Relaxed structures: Fd-3m MgCu2(111) on Fm-3m CaSe(100)

5 cells of MgCu2(111) on 6 of CaSe(100), with [1-21] along [011]; the film is strained by +2.4% and −1.5% in the plane and −0.1% along its normal. The learned potential PET-MAD placed the film on the substrate, for up to three pairs of terminations. DFT then relaxed up to 6 Å on each side of the interface, with the rest of the substrate held and the rest of the film rigid, and the same atoms of each slab alone.

The interface (42 Ca, 60 Cu, 30 Mg and 42 Se atoms), relaxed in r2SCAN+rVV10:
174
Lattice="-8.3727 0 0 -4.1864 -12.5591 0 0 0 44.8" pbc="T T F"
Se -10.466 -10.467 7.14
Se -6.279 -10.467 7.14
Se -6.279 -6.28 7.14
Se -2.093 -6.28 7.14
Se -6.279 -2.094 7.14
Se -2.093 -2.094 7.14
Ca -8.372 -8.374 7.252
Ca -4.186 -8.374 7.252
Ca -8.372 -4.187 7.252
Ca -4.186 -4.187 7.252
Ca -8.372 -0.001 7.252
Ca -4.186 -0.001 7.252
Ca -10.466 -10.466 10.105
Ca -6.279 -10.466 10.105
Se -8.374 -8.373 10.147
Se -4.188 -8.373 10.147
Ca -6.279 -6.28 10.105
Ca -2.093 -6.28 10.105
Se -8.374 -4.187 10.147
Se -4.188 -4.187 10.147
Ca -6.279 -2.093 10.105
Ca -2.093 -2.093 10.105
Se -4.188 -0.001 10.147
Se -0.002 -0.001 10.147
Se -10.466 -10.466 13.084
Se -6.279 -10.466 13.084
Ca -8.373 -8.373 13.084
Ca -4.186 -8.373 13.084
Se -6.28 -6.279 13.084
Se -2.093 -6.279 13.084
Ca -8.373 -4.186 13.084
Ca -4.186 -4.186 13.084
Se -6.279 -2.093 13.084
Se -2.093 -2.093 13.084
Ca -4.186 0 13.084
Ca 0 0 13.084
Ca -10.466 -10.466 16.045
Ca -6.279 -10.466 16.045
Se -8.373 -8.373 16.045
Se -4.186 -8.373 16.045
Ca -6.28 -6.279 16.045
Ca -2.093 -6.279 16.045
Se -8.373 -4.186 16.045
Se -4.186 -4.186 16.045
Ca -6.279 -2.093 16.045
Ca -2.093 -2.093 16.045
Se -4.186 0 16.045
Se 0 0 16.045
Se -10.466 -10.466 19.005
Se -6.279 -10.466 19.005
Ca -8.373 -8.373 19.005
Ca -4.186 -8.373 19.005
Se -6.28 -6.279 19.005
Se -2.093 -6.279 19.005
Ca -8.373 -4.186 19.005
Ca -4.186 -4.186 19.005
Se -6.279 -2.093 19.005
Se -2.093 -2.093 19.005
Ca -4.186 0 19.005
Ca 0 0 19.005
Ca -10.466 -10.459 21.92
Ca -6.271 -10.459 21.916
Se -8.367 -8.368 21.948
Se -4.182 -8.357 21.942
Ca -10.454 -6.27 21.929
Ca -6.282 -6.271 21.934
Se -4.184 -0.01 21.948
Se -8.363 -4.171 21.996
Se -4.186 -4.165 21.955
Ca -6.288 -2.085 21.968
Ca -2.076 -2.088 21.963
Se -8.365 -0.001 21.983
Se -10.456 -10.45 24.814
Se -6.266 -10.43 24.802
Se -10.45 -6.293 24.835
Ca -8.347 -12.527 24.869
Ca -8.366 -8.398 24.918
Ca -4.173 -8.341 24.898
Se -6.269 -6.28 24.859
Ca -4.162 -4.189 24.877
Ca -4.198 -12.481 24.984
Ca -8.38 -4.22 25.009
Se -6.281 -2.06 25.04
Se -2.076 -2.072 24.962
Cu -6.295 -10.757 27.249
Cu -10.467 -10.75 27.255
Cu -6.275 -5.757 27.275
Cu -2.117 -5.749 27.268
Cu -6.274 -3.226 27.332
Cu -2.128 -3.23 27.339
Cu -6.271 -0.736 27.349
Cu -2.127 -0.716 27.375
Cu -10.497 -8.267 27.508
Cu -6.307 -8.234 27.502
Cu -8.363 -1.969 27.529
Cu -8.34 -12.013 27.649
Cu -4.173 -9.495 27.607
Cu -8.364 -6.999 27.586
Cu -4.15 -4.49 27.668
Mg -4.244 -12.03 28.72
Mg -8.434 -4.47 28.72
Mg -8.422 -9.504 28.789
Mg -4.237 -6.992 28.81
Mg -4.232 -1.97 28.809
Cu -9.957 -11.995 29.334
Cu -5.778 -4.506 29.336
Cu -5.725 -9.608 29.378
Cu -9.897 -6.904 29.386
Cu -1.502 -1.989 29.373
Mg -7.019 -12.02 29.901
Mg -11.232 -9.534 29.909
Mg -7.053 -6.968 29.908
Mg -2.826 -4.476 29.905
Mg -7.054 -1.976 29.882
Cu -9.186 -10.765 31.325
Cu -4.998 -8.26 31.322
Cu -9.188 -8.233 31.334
Cu -4.999 -5.724 31.328
Cu -4.997 -3.234 31.316
Cu -2.917 -1.962 31.35
Cu -4.997 -0.697 31.319
Cu -0.807 -0.716 31.346
Cu -11.297 -12.018 31.36
Cu -5.002 -10.763 31.367
Cu -7.111 -9.49 31.36
Cu -2.922 -6.994 31.36
Cu -9.181 -5.728 31.368
Cu -7.111 -4.468 31.363
Cu -9.183 -3.215 31.359
Mg -7.101 -12.017 32.873
Mg -11.287 -9.505 32.873
Mg -7.101 -6.993 32.873
Mg -2.914 -4.481 32.873
Mg -7.1 -1.969 32.873
Cu -4.327 -12.018 33.35
Cu -8.513 -9.506 33.35
Cu -4.327 -6.994 33.35
Cu -8.513 -4.483 33.35
Cu -4.327 -1.971 33.35
Mg -9.921 -12.019 33.818
Mg -5.734 -9.508 33.818
Mg -9.921 -6.996 33.818
Mg -5.734 -4.484 33.818
Mg -1.548 -1.972 33.818
Cu -5.74 -12.022 35.331
Cu -7.83 -10.765 35.334
Cu -3.645 -10.761 35.334
Cu -9.927 -9.51 35.331
Cu -3.644 -8.253 35.334
Cu -7.831 -8.25 35.334
Cu -5.74 -6.998 35.331
Cu -7.83 -5.741 35.334
Cu -3.645 -5.738 35.334
Cu -1.554 -4.486 35.331
Cu -7.831 -3.226 35.334
Cu -3.644 -3.229 35.334
Cu -5.74 -1.974 35.331
Cu -7.83 -0.718 35.334
Cu -3.645 -0.714 35.334
Mg -9.92 -12.02 36.806
Mg -5.733 -9.508 36.806
Mg -9.92 -6.997 36.806
Mg -5.733 -4.485 36.806
Mg -1.547 -1.973 36.806
Cu -7.148 -12.017 37.321
Cu -11.335 -9.505 37.321
Cu -7.148 -6.993 37.321
Cu -2.962 -4.481 37.321
Cu -7.148 -1.969 37.321
Mg -4.367 -12.018 37.723
Mg -8.553 -9.506 37.723
Mg -4.367 -6.995 37.723
Mg -8.553 -4.483 37.723
Mg -4.367 -1.971 37.723

The strained slab of Fd-3m MgCu2(111) alone (60 Cu and 30 Mg atoms), relaxed in r2SCAN+rVV10:
90
Lattice="-8.3727 0 0 -4.1864 -12.5591 0 0 0 24" pbc="T T F"
Cu -8.441 -12.015 6.89
Cu -6.374 -10.781 6.894
Cu -10.557 -10.732 6.892
Cu -4.253 -9.503 6.891
Cu -10.56 -8.269 6.894
Cu -6.372 -8.219 6.889
Cu -8.44 -6.991 6.889
Cu -6.374 -5.757 6.893
Cu -2.184 -5.707 6.891
Cu -4.254 -4.481 6.889
Cu -6.372 -3.197 6.89
Cu -2.189 -3.245 6.893
Cu -8.441 -1.968 6.89
Cu -6.374 -0.734 6.894
Cu -2.186 -0.684 6.891
Mg -4.275 -12.013 8.175
Mg -8.461 -9.502 8.172
Mg -4.275 -6.99 8.175
Mg -8.461 -4.477 8.173
Mg -4.275 -1.966 8.175
Cu -9.872 -12.012 8.797
Cu -5.687 -9.5 8.797
Cu -9.872 -6.987 8.796
Cu -5.686 -4.473 8.796
Cu -1.5 -1.964 8.796
Mg -7.087 -12.014 9.301
Mg -11.274 -9.501 9.301
Mg -7.087 -6.99 9.3
Mg -2.901 -4.478 9.3
Mg -7.088 -1.966 9.301
Cu -11.285 -12.009 10.757
Cu -5.001 -10.758 10.758
Cu -9.188 -10.749 10.758
Cu -7.099 -9.499 10.757
Cu -9.187 -8.245 10.759
Cu -5 -8.24 10.758
Cu -2.913 -6.986 10.756
Cu -9.187 -5.727 10.758
Cu -5.001 -5.734 10.757
Cu -7.099 -4.475 10.757
Cu -9.187 -3.222 10.759
Cu -5.001 -3.215 10.758
Cu -2.913 -1.964 10.756
Cu -5 -0.71 10.759
Cu -0.814 -0.704 10.758
Mg -7.096 -12.009 12.261
Mg -11.282 -9.497 12.261
Mg -7.096 -6.986 12.261
Mg -2.91 -4.474 12.261
Mg -7.096 -1.962 12.261
Cu -4.322 -12.011 12.738
Cu -8.509 -9.499 12.738
Cu -4.322 -6.987 12.738
Cu -8.509 -4.475 12.738
Cu -4.322 -1.963 12.738
Mg -9.916 -12.012 13.206
Mg -5.73 -9.5 13.206
Mg -9.916 -6.988 13.206
Mg -5.73 -4.476 13.206
Mg -1.544 -1.965 13.206
Cu -5.736 -12.014 14.719
Cu -7.825 -10.757 14.722
Cu -3.64 -10.754 14.722
Cu -9.922 -9.502 14.719
Cu -7.827 -8.242 14.722
Cu -3.639 -8.245 14.722
Cu -5.736 -6.99 14.719
Cu -7.825 -5.734 14.722
Cu -3.64 -5.73 14.722
Cu -1.549 -4.479 14.719
Cu -7.827 -3.218 14.722
Cu -3.639 -3.222 14.722
Cu -5.736 -1.967 14.719
Cu -7.825 -0.71 14.722
Cu -3.64 -0.707 14.722
Mg -9.915 -12.013 16.194
Mg -5.729 -9.501 16.194
Mg -9.915 -6.989 16.194
Mg -5.729 -4.477 16.194
Mg -1.542 -1.965 16.194
Cu -7.144 -12.009 16.709
Cu -11.33 -9.497 16.709
Cu -7.144 -6.986 16.709
Cu -2.957 -4.474 16.709
Cu -7.144 -1.962 16.709
Mg -4.362 -12.011 17.111
Mg -8.548 -9.499 17.111
Mg -4.362 -6.987 17.111
Mg -8.548 -4.475 17.111
Mg -4.362 -1.964 17.111

The interface (42 Ca, 60 Cu, 30 Mg and 42 Se atoms), relaxed in r2SCAN+rVV10:
174
Lattice="-8.3727 0 0 -4.1864 -12.5591 0 0 0 44.8" pbc="T T F"
Se -10.466 -10.467 7.172
Se -6.279 -10.467 7.172
Se -6.279 -6.28 7.172
Se -2.093 -6.28 7.172
Se -6.279 -2.094 7.172
Se -2.093 -2.094 7.172
Ca -8.372 -8.374 7.284
Ca -4.186 -8.374 7.284
Ca -8.372 -4.187 7.284
Ca -4.186 -4.187 7.284
Ca -8.372 -0.001 7.284
Ca -4.186 -0.001 7.284
Ca -10.466 -10.466 10.137
Ca -6.279 -10.466 10.137
Ca -6.279 -6.28 10.137
Ca -2.093 -6.28 10.137
Ca -6.279 -2.093 10.137
Ca -2.093 -2.093 10.137
Se -8.374 -8.373 10.179
Se -4.188 -8.373 10.179
Se -8.374 -4.187 10.179
Se -4.188 -4.187 10.179
Se -4.188 -0.001 10.179
Se -0.002 -0.001 10.179
Se -10.466 -10.466 13.117
Se -6.279 -10.466 13.117
Ca -8.373 -8.373 13.117
Ca -4.186 -8.373 13.117
Se -6.28 -6.279 13.117
Se -2.093 -6.279 13.117
Ca -8.373 -4.186 13.117
Ca -4.186 -4.186 13.117
Se -6.279 -2.093 13.117
Se -2.093 -2.093 13.117
Ca -4.186 0 13.117
Ca 0 0 13.117
Ca -10.466 -10.466 16.077
Ca -6.279 -10.466 16.077
Se -8.373 -8.373 16.077
Se -4.186 -8.373 16.077
Ca -6.28 -6.279 16.077
Ca -2.093 -6.279 16.077
Se -8.373 -4.186 16.077
Se -4.186 -4.186 16.077
Ca -6.279 -2.093 16.077
Ca -2.093 -2.093 16.077
Se -4.186 0 16.077
Se 0 0 16.077
Se -10.466 -10.466 19.037
Se -6.279 -10.466 19.037
Ca -8.373 -8.373 19.037
Ca -4.186 -8.373 19.037
Se -6.28 -6.279 19.037
Se -2.093 -6.279 19.037
Ca -8.373 -4.186 19.037
Ca -4.186 -4.186 19.037
Se -6.279 -2.093 19.037
Se -2.093 -2.093 19.037
Ca -4.186 0 19.037
Ca 0 0 19.037
Ca -6.274 -10.462 21.916
Ca -2.087 -2.098 21.924
Ca -10.466 -10.472 22.025
Se -8.372 -8.375 21.984
Se -4.176 -8.371 21.984
Ca -10.459 -6.29 21.984
Ca -6.273 -6.269 21.974
Se -8.364 -4.187 21.987
Se -4.184 -4.183 21.985
Ca -6.279 -2.085 22.023
Se -8.363 -0.001 21.981
Se -4.191 0 21.984
Se -6.256 -10.445 24.77
Se -2.071 -2.118 24.79
Ca -8.272 -12.554 24.925
Ca -4.235 -12.556 24.919
Ca -8.314 -8.392 24.925
Ca -4.198 -8.377 24.925
Se -6.26 -6.22 24.921
Ca -8.376 -4.187 24.928
Ca -4.138 -4.168 24.926
Se -10.449 -6.344 24.957
Se -10.483 -10.512 25.108
Se -6.292 -2.032 25.104
Mg -6.151 -10.176 27.407
Mg -1.962 -2.496 27.419
Mg -10.316 -7.465 27.49
Mg -6.133 -5.224 27.479
Mg -6.129 -0.082 27.509
Cu -11.723 -10.056 27.726
Cu -7.542 -2.652 27.746
Cu -7.578 -7.725 27.875
Cu -3.387 -4.966 27.861
Cu -3.394 -0.05 27.909
Mg -8.934 -10.085 28.378
Mg -4.746 -2.627 28.395
Mg -4.738 -7.691 28.465
Mg -8.921 -5.002 28.462
Mg -0.563 -0.06 28.483
Cu -10.993 -11.352 29.802
Cu -4.714 -10.138 29.831
Cu -10.986 -8.869 29.815
Cu -6.822 -6.365 29.837
Cu -2.632 -6.324 29.834
Cu -6.804 -3.83 29.826
Cu -8.902 -2.555 29.838
Cu -6.806 -1.345 29.806
Cu -6.825 -11.361 29.875
Cu -6.813 -8.869 29.883
Cu -8.921 -7.567 29.884
Cu -4.733 -5.131 29.881
Cu -2.625 -3.825 29.879
Cu -2.636 -1.324 29.865
Cu -4.74 -0.071 29.896
Mg -8.919 -10.112 31.356
Mg -4.726 -7.601 31.383
Mg -8.912 -5.089 31.382
Mg -4.731 -2.579 31.362
Mg -0.539 -0.067 31.385
Cu -10.351 -7.601 31.837
Cu -6.158 -5.095 31.84
Cu -1.937 -2.568 31.848
Cu -6.175 -0.07 31.835
Cu -6.119 -10.116 31.85
Mg -11.721 -10.122 32.309
Mg -7.546 -7.607 32.322
Mg -3.356 -5.099 32.324
Mg -7.537 -2.584 32.311
Mg -3.361 -0.074 32.322
Cu -9.645 -11.379 33.837
Cu -5.458 -11.374 33.837
Cu -7.546 -10.121 33.84
Cu -9.644 -8.862 33.837
Cu -5.458 -8.867 33.837
Cu -3.36 -7.609 33.84
Cu -9.645 -6.355 33.837
Cu -5.458 -6.35 33.837
Cu -7.546 -5.097 33.84
Cu -9.644 -3.838 33.837
Cu -5.458 -3.843 33.837
Cu -3.36 -2.585 33.84
Cu -5.458 -1.327 33.837
Cu -1.272 -1.331 33.837
Cu -7.546 -0.073 33.84
Mg -11.744 -10.123 35.304
Mg -7.558 -7.611 35.304
Mg -3.372 -5.1 35.304
Mg -7.558 -2.588 35.304
Mg -3.372 -0.076 35.304
Cu -8.962 -10.121 35.803
Cu -4.776 -7.609 35.803
Cu -8.962 -5.097 35.803
Cu -4.776 -2.585 35.803
Cu -0.589 -0.073 35.803
Mg -6.188 -10.122 36.423
Mg -10.374 -7.611 36.423
Mg -6.188 -5.099 36.423
Mg -2.001 -2.587 36.423
Mg -6.188 -0.075 36.423
Cu -8.276 -11.402 37.707
Cu -4.09 -11.351 37.706
Cu -10.394 -10.123 37.71
Cu -4.089 -8.89 37.707
Cu -8.277 -8.839 37.706
Cu -6.208 -7.611 37.71
Cu -8.276 -6.378 37.707
Cu -4.09 -6.327 37.706
Cu -2.021 -5.099 37.71
Cu -4.089 -3.866 37.707
Cu -8.277 -3.815 37.706
Cu -6.208 -2.588 37.71
Cu -8.276 -1.354 37.707
Cu -4.09 -1.303 37.706
Cu -2.021 -0.076 37.71

The strained slab of Fd-3m MgCu2(111) alone (60 Cu and 30 Mg atoms), relaxed in r2SCAN+rVV10:
90
Lattice="-8.3727 0 0 -4.1864 -12.5591 0 0 0 24" pbc="T T F"
Mg -6.09 -10.112 6.84
Mg -10.276 -7.6 6.84
Mg -6.089 -5.089 6.84
Mg -1.903 -2.576 6.84
Mg -6.09 -0.065 6.84
Cu -11.682 -10.117 7.272
Cu -7.496 -7.606 7.271
Cu -3.309 -5.096 7.271
Cu -7.495 -2.58 7.272
Cu -3.31 -0.073 7.272
Mg -8.908 -10.115 7.792
Mg -4.72 -7.604 7.791
Mg -8.907 -5.091 7.791
Mg -4.721 -2.579 7.791
Mg -0.535 -0.068 7.792
Cu -11 -11.367 9.261
Cu -6.814 -11.367 9.261
Cu -4.721 -10.112 9.272
Cu -11.001 -8.854 9.262
Cu -6.814 -8.856 9.261
Cu -8.908 -7.6 9.272
Cu -6.814 -6.343 9.262
Cu -2.627 -6.343 9.262
Cu -4.721 -5.088 9.272
Cu -6.813 -3.832 9.26
Cu -2.628 -3.831 9.261
Cu -8.908 -2.577 9.272
Cu -6.814 -1.319 9.263
Cu -2.627 -1.32 9.262
Cu -4.721 -0.064 9.272
Mg -8.913 -10.11 10.767
Mg -4.727 -7.597 10.766
Mg -8.912 -5.085 10.766
Mg -4.727 -2.575 10.767
Mg -0.54 -0.062 10.767
Cu -6.136 -10.109 11.249
Cu -10.322 -7.597 11.249
Cu -6.136 -5.085 11.249
Cu -1.949 -2.574 11.249
Cu -6.136 -0.061 11.249
Mg -11.726 -10.114 11.732
Mg -7.539 -7.603 11.732
Mg -3.352 -5.092 11.732
Mg -7.539 -2.579 11.732
Mg -3.353 -0.068 11.732
Cu -9.639 -11.371 13.241
Cu -5.452 -11.366 13.241
Cu -7.54 -10.113 13.244
Cu -9.639 -8.854 13.241
Cu -5.453 -8.859 13.241
Cu -3.354 -7.601 13.244
Cu -9.639 -6.347 13.241
Cu -5.452 -6.342 13.241
Cu -7.54 -5.089 13.244
Cu -9.639 -3.83 13.241
Cu -5.453 -3.835 13.241
Cu -3.354 -2.577 13.244
Cu -5.452 -1.319 13.241
Cu -1.266 -1.323 13.241
Cu -7.54 -0.065 13.244
Mg -11.739 -10.115 14.708
Mg -7.553 -7.603 14.708
Mg -3.366 -5.091 14.708
Mg -7.553 -2.58 14.708
Mg -3.366 -0.068 14.708
Cu -8.957 -10.112 15.206
Cu -4.77 -7.601 15.206
Cu -8.957 -5.089 15.206
Cu -4.77 -2.577 15.206
Cu -0.584 -0.065 15.206
Mg -6.182 -10.114 15.826
Mg -10.369 -7.602 15.826
Mg -6.182 -5.09 15.826
Mg -1.996 -2.579 15.826
Mg -6.182 -0.067 15.826
Cu -8.27 -11.393 17.11
Cu -4.085 -11.342 17.11
Cu -10.389 -10.115 17.114
Cu -4.084 -8.882 17.11
Cu -8.271 -8.831 17.11
Cu -6.202 -7.603 17.114
Cu -8.27 -6.37 17.11
Cu -4.085 -6.319 17.11
Cu -2.016 -5.091 17.114
Cu -4.084 -3.858 17.11
Cu -8.271 -3.807 17.11
Cu -6.202 -2.579 17.114
Cu -8.27 -1.346 17.11
Cu -4.085 -1.295 17.11
Cu -2.016 -0.068 17.114

The interface (42 Ca, 60 Cu, 30 Mg and 42 Se atoms), relaxed in r2SCAN+rVV10:
174
Lattice="-8.3727 0 0 -4.1864 -12.5591 0 0 0 44.8" pbc="T T F"
Se -10.466 -10.467 6.82
Se -6.279 -10.467 6.82
Se -6.279 -6.28 6.82
Se -2.093 -6.28 6.82
Se -6.279 -2.094 6.82
Se -2.093 -2.094 6.82
Ca -8.372 -8.374 6.932
Ca -4.186 -8.374 6.932
Ca -8.372 -4.187 6.932
Ca -4.186 -4.187 6.932
Ca -8.372 -0.001 6.932
Ca -4.186 -0.001 6.932
Ca -10.466 -10.466 9.786
Ca -6.279 -10.466 9.786
Se -8.374 -8.373 9.827
Se -4.188 -8.373 9.827
Ca -6.279 -6.28 9.786
Ca -2.093 -6.28 9.786
Se -8.374 -4.187 9.827
Se -4.188 -4.187 9.827
Ca -6.279 -2.093 9.786
Ca -2.093 -2.093 9.786
Se -4.188 -0.001 9.827
Se -0.002 -0.001 9.827
Se -10.466 -10.466 12.765
Se -6.279 -10.466 12.765
Ca -8.373 -8.373 12.765
Ca -4.186 -8.373 12.765
Se -6.28 -6.279 12.765
Se -2.093 -6.279 12.765
Ca -8.373 -4.186 12.765
Ca -4.186 -4.186 12.765
Se -6.279 -2.093 12.765
Se -2.093 -2.093 12.765
Ca -4.186 0 12.765
Ca 0 0 12.765
Ca -10.466 -10.466 15.725
Ca -6.279 -10.466 15.725
Se -8.373 -8.373 15.725
Se -4.186 -8.373 15.725
Ca -6.28 -6.279 15.725
Ca -2.093 -6.279 15.725
Se -8.373 -4.186 15.725
Se -4.186 -4.186 15.725
Ca -6.279 -2.093 15.725
Ca -2.093 -2.093 15.725
Se -4.186 0 15.725
Se 0 0 15.725
Se -10.466 -10.466 18.685
Se -6.279 -10.466 18.685
Ca -8.373 -8.373 18.685
Ca -4.186 -8.373 18.685
Se -6.28 -6.279 18.685
Se -2.093 -6.279 18.685
Ca -8.373 -4.186 18.685
Ca -4.186 -4.186 18.685
Se -6.279 -2.093 18.685
Se -2.093 -2.093 18.685
Ca -4.186 0 18.685
Ca 0 0 18.685
Ca -10.461 -6.296 21.543
Ca -10.465 -10.482 21.606
Ca -6.281 -10.452 21.62
Se -8.378 -8.377 21.646
Se -4.183 -8.372 21.645
Ca -6.287 -6.272 21.648
Se -8.393 -4.185 21.61
Se -4.169 -4.187 21.605
Ca -6.285 -2.108 21.649
Ca -2.09 -2.074 21.555
Se -4.187 -0.005 21.659
Se -0.001 0.001 21.66
Se -10.458 -6.302 24.416
Se -2.087 -2.071 24.436
Se -10.464 -10.524 24.518
Se -6.281 -10.393 24.543
Ca -8.44 -4.198 24.545
Ca -4.114 -4.207 24.506
Ca -8.389 -8.354 24.639
Ca -4.173 -8.313 24.613
Se -6.29 -6.195 24.588
Se -6.286 -2.21 24.608
Ca -4.179 -0.052 24.651
Ca -0.012 -0.003 24.66
Mg -6.224 -3.981 26.915
Mg -10.407 -11.36 26.99
Mg -6.216 -9.369 26.982
Mg -10.418 -6.509 26.969
Mg -2.042 -1.691 26.976
Cu -8.282 -7.868 28.115
Cu -4.141 -7.851 28.137
Cu -6.189 -6.619 28.14
Cu -8.292 -0.281 28.121
Cu -4.128 -0.295 28.12
Cu -6.186 -11.707 28.239
Cu -10.374 -9.012 28.241
Cu -8.288 -5.288 28.167
Cu -4.144 -5.322 28.184
Cu -2.004 -4.087 28.229
Cu -8.296 -2.841 28.207
Cu -4.141 -2.803 28.217
Cu -6.187 -1.493 28.18
Cu -4.126 -10.379 28.286
Cu -8.316 -10.321 28.275
Mg -6.217 -4.065 29.746
Mg -10.401 -11.599 29.788
Mg -6.218 -9.081 29.779
Mg -10.399 -6.568 29.775
Mg -2.029 -1.56 29.782
Cu -7.621 -6.582 30.147
Cu -7.623 -11.623 30.201
Cu -3.433 -9.06 30.208
Cu -3.426 -4.067 30.205
Cu -7.625 -1.539 30.168
Mg -4.846 -11.615 30.713
Mg -9.027 -9.082 30.714
Mg -4.845 -6.58 30.677
Mg -9.022 -4.072 30.711
Mg -4.844 -1.557 30.689
Cu -9.035 -11.599 32.202
Cu -11.13 -10.345 32.206
Cu -6.943 -10.348 32.204
Cu -4.85 -9.092 32.2
Cu -6.939 -7.829 32.182
Cu -2.753 -7.83 32.206
Cu -9.029 -6.576 32.19
Cu -6.939 -5.327 32.181
Cu -2.754 -5.324 32.204
Cu -4.852 -4.067 32.19
Cu -6.939 -2.809 32.185
Cu -2.756 -2.812 32.208
Cu -0.658 -1.563 32.197
Cu -6.94 -0.303 32.192
Cu -2.754 -0.303 32.2
Mg -4.858 -11.609 33.687
Mg -9.044 -9.097 33.687
Mg -4.858 -6.586 33.687
Mg -9.044 -4.074 33.687
Mg -4.858 -1.562 33.687
Cu -10.453 -11.604 34.198
Cu -6.266 -9.092 34.198
Cu -10.453 -6.58 34.198
Cu -6.266 -4.069 34.198
Cu -2.08 -1.557 34.198
Mg -7.673 -11.609 34.652
Mg -3.486 -9.098 34.652
Mg -7.673 -6.586 34.652
Mg -3.486 -4.074 34.652
Mg -7.673 -1.562 34.652
Cu -11.856 -11.605 36.173
Cu -9.768 -10.347 36.17
Cu -5.579 -10.346 36.172
Cu -7.67 -9.094 36.173
Cu -9.766 -7.835 36.172
Cu -5.582 -7.835 36.17
Cu -3.483 -6.582 36.173
Cu -9.768 -5.323 36.17
Cu -5.579 -5.323 36.172
Cu -7.67 -4.07 36.173
Cu -5.582 -2.811 36.17
Cu -1.393 -2.811 36.172
Cu -3.483 -1.558 36.173
Cu -5.579 -0.299 36.172
Cu -1.396 -0.3 36.17
Mg -7.695 -11.605 37.61
Mg -3.508 -9.094 37.61
Mg -7.695 -6.582 37.61
Mg -3.508 -4.07 37.61
Mg -7.695 -1.558 37.61
Cu -4.896 -11.606 38.088
Cu -9.082 -9.094 38.088
Cu -4.896 -6.582 38.088
Cu -9.082 -4.07 38.088
Cu -4.896 -1.558 38.088

The strained slab of Fd-3m MgCu2(111) alone (60 Cu and 30 Mg atoms), relaxed in r2SCAN+rVV10:
90
Lattice="-8.3727 0 0 -4.1864 -12.5591 0 0 0 25.6" pbc="T T F"
Mg -10.402 -11.611 7.225
Mg -6.216 -9.099 7.225
Mg -10.402 -6.587 7.225
Mg -6.216 -4.075 7.225
Mg -2.03 -1.564 7.225
Cu -6.206 -11.609 8.482
Cu -4.131 -10.372 8.51
Cu -8.32 -10.331 8.51
Cu -10.392 -9.097 8.482
Cu -8.317 -7.86 8.51
Cu -4.133 -7.819 8.51
Cu -6.206 -6.586 8.482
Cu -8.32 -5.307 8.51
Cu -4.131 -5.348 8.51
Cu -2.019 -4.074 8.482
Cu -8.317 -2.837 8.51
Cu -4.133 -2.795 8.51
Cu -6.206 -1.562 8.482
Cu -8.32 -0.283 8.51
Cu -4.131 -0.325 8.51
Mg -10.406 -11.604 10.067
Mg -6.219 -9.092 10.067
Mg -10.406 -6.58 10.067
Mg -6.219 -4.068 10.067
Mg -2.033 -1.557 10.067
Cu -7.62 -11.603 10.486
Cu -3.433 -9.091 10.486
Cu -7.62 -6.58 10.486
Cu -3.433 -4.068 10.486
Cu -7.62 -1.556 10.486
Mg -4.846 -11.608 10.998
Mg -9.033 -9.096 10.998
Mg -4.846 -6.585 10.998
Mg -9.033 -4.073 10.998
Mg -4.846 -1.561 10.998
Cu -9.033 -11.605 12.492
Cu -11.128 -10.348 12.49
Cu -6.941 -10.35 12.491
Cu -4.846 -9.094 12.492
Cu -6.941 -7.837 12.49
Cu -2.755 -7.838 12.491
Cu -9.033 -6.582 12.492
Cu -6.941 -5.326 12.491
Cu -2.755 -5.325 12.49
Cu -4.846 -4.07 12.492
Cu -6.941 -2.813 12.49
Cu -2.755 -2.814 12.491
Cu -0.66 -1.558 12.492
Cu -6.941 -0.303 12.491
Cu -2.755 -0.301 12.49
Mg -4.851 -11.61 13.978
Mg -9.037 -9.098 13.978
Mg -4.851 -6.586 13.978
Mg -9.037 -4.074 13.978
Mg -4.851 -1.562 13.978
Cu -10.446 -11.604 14.489
Cu -6.26 -9.093 14.489
Cu -10.446 -6.581 14.489
Cu -6.26 -4.069 14.489
Cu -2.073 -1.557 14.489
Mg -7.666 -11.61 14.943
Mg -3.48 -9.098 14.943
Mg -7.666 -6.586 14.943
Mg -3.48 -4.074 14.943
Mg -7.666 -1.562 14.943
Cu -11.85 -11.606 16.463
Cu -9.762 -10.347 16.461
Cu -5.573 -10.347 16.463
Cu -7.663 -9.094 16.463
Cu -9.759 -7.835 16.463
Cu -5.575 -7.835 16.461
Cu -3.477 -6.582 16.463
Cu -9.762 -5.324 16.461
Cu -5.573 -5.323 16.463
Cu -7.663 -4.071 16.463
Cu -5.576 -2.812 16.461
Cu -1.386 -2.811 16.463
Cu -3.477 -1.559 16.463
Cu -5.573 -0.3 16.463
Cu -1.389 -0.3 16.461
Mg -7.688 -11.606 17.901
Mg -3.502 -9.094 17.901
Mg -7.688 -6.582 17.901
Mg -3.502 -4.07 17.901
Mg -7.688 -1.559 17.901
Cu -4.889 -11.606 18.378
Cu -9.076 -9.094 18.378
Cu -4.889 -6.583 18.378
Cu -9.076 -4.071 18.378
Cu -4.889 -1.559 18.378
